Relaxed crystal structures

KBiP2S6 (P21), relaxed in PBE:
{"group": "P2_1", "cell": {"a": 6.749, "b": 7.643, "c": 10.16, "beta": 92.98}, "sites": [["K", "2a", 0.2023, 0, 0.0063], ["Bi", "2a", 0.2904, 0.7418, 0.4864], ["P", "2a", 0.1834, 0.2919, 0.3318], ["P", "2a", 0.2933, 0.5135, 0.2072], ["S", "2a", 0.0794, 0.7062, 0.7471], ["S", "2a", 0.087, 0.7044, 0.2322], ["S", "2a", 0.1538, 0.4049, 0.5162], ["S", "2a", 0.3206, 0.4307, 0.024], ["S", "2a", 0.402, 0.1028, 0.3329], ["S", "2a", 0.4534, 0.0891, 0.6839]]}

CsBiS2 (R-3m), relaxed in PBE:
{"group": "R-3m", "cell": {"a": 4.227, "c": 24.261}, "sites": [["Cs", "3a", 0, 0, 0], ["Bi", "3b", 0, 0, 0.5], ["S", "6c", 0, 0, 0.2303]]}

TlBiS2 (Fd-3m), relaxed in PBE:
{"group": "Fd-3m", "origin": 2, "cell": {"a": 12.082}, "sites": [["Tl", "16c", 0, 0, 0], ["Bi", "16d", 0.5, 0.5, 0.5], ["S", "32e", 0.2618, 0.2618, 0.2618]]}

CsBi2CuS4 (Cmc21), relaxed in PBE:
{"group": "Cmc2_1", "cell": {"a": 4.085, "b": 14.334, "c": 15.082}, "sites": [["Cs", "4a", 0, 0.1088, 0.25], ["Bi", "4a", 0, 0.3567, 0.0428], ["Bi", "4a", 0, 0.3751, 0.4341], ["Cu", "4a", 0, 0.8485, 0.2291], ["S", "4a", 0, 0.4097, 0.2608], ["S", "4a", 0, 0.2522, 0.6077], ["S", "4a", 0, 0.2586, 0.8945], ["S", "4a", 0, -0.0048, 0.982]]}

LiBiS2 (P3m1), relaxed in PBE:
{"group": "P3m1", "cell": {"a": 4.04, "c": 6.759}, "sites": [["Bi", "1a", 0, 0, 0], ["S", "1b", "1/3", "2/3", 0.2215], ["S", "1c", "2/3", "1/3", 0.7357], ["Li", "1b", "1/3", "2/3", 0.5826]]}

K3BiS4 (I-43m), relaxed in PBE:
{"group": "I-43m", "cell": {"a": 7.9}, "sites": [["Bi", "2a", 0, 0, 0], ["K", "6b", 0, 0.5, 0.5], ["S", "8c", 0.1816, 0.1816, 0.1816]]}

LiBaBiS3 (Cmcm), relaxed in PBE:
{"group": "Cmcm", "cell": {"a": 4.173, "b": 13.677, "c": 10.516}, "sites": [["Ba", "4c", 0, 0.7464, 0.25], ["Bi", "4a", 0, 0, 0], ["Li", "4c", 0, 0.4716, 0.25], ["S", "8f", 0, 0.3652, 0.0643], ["S", "4c", 0, 0.0713, 0.25]]}

LiBiS2 (P2/m), relaxed in PBE:
{"group": "P2/m", "cell": {"a": 7.017, "b": 4.032, "c": 6.752, "beta": 94.29}, "sites": [["Bi", "1a", 0, 0, 0], ["Bi", "1e", 0.5, 0.5, 0], ["S", "2m", 0.3552, 0, 0.2405], ["S", "2n", 0.8469, 0.5, 0.2439], ["Li", "2m", 0.2956, 0, 0.5885]]}
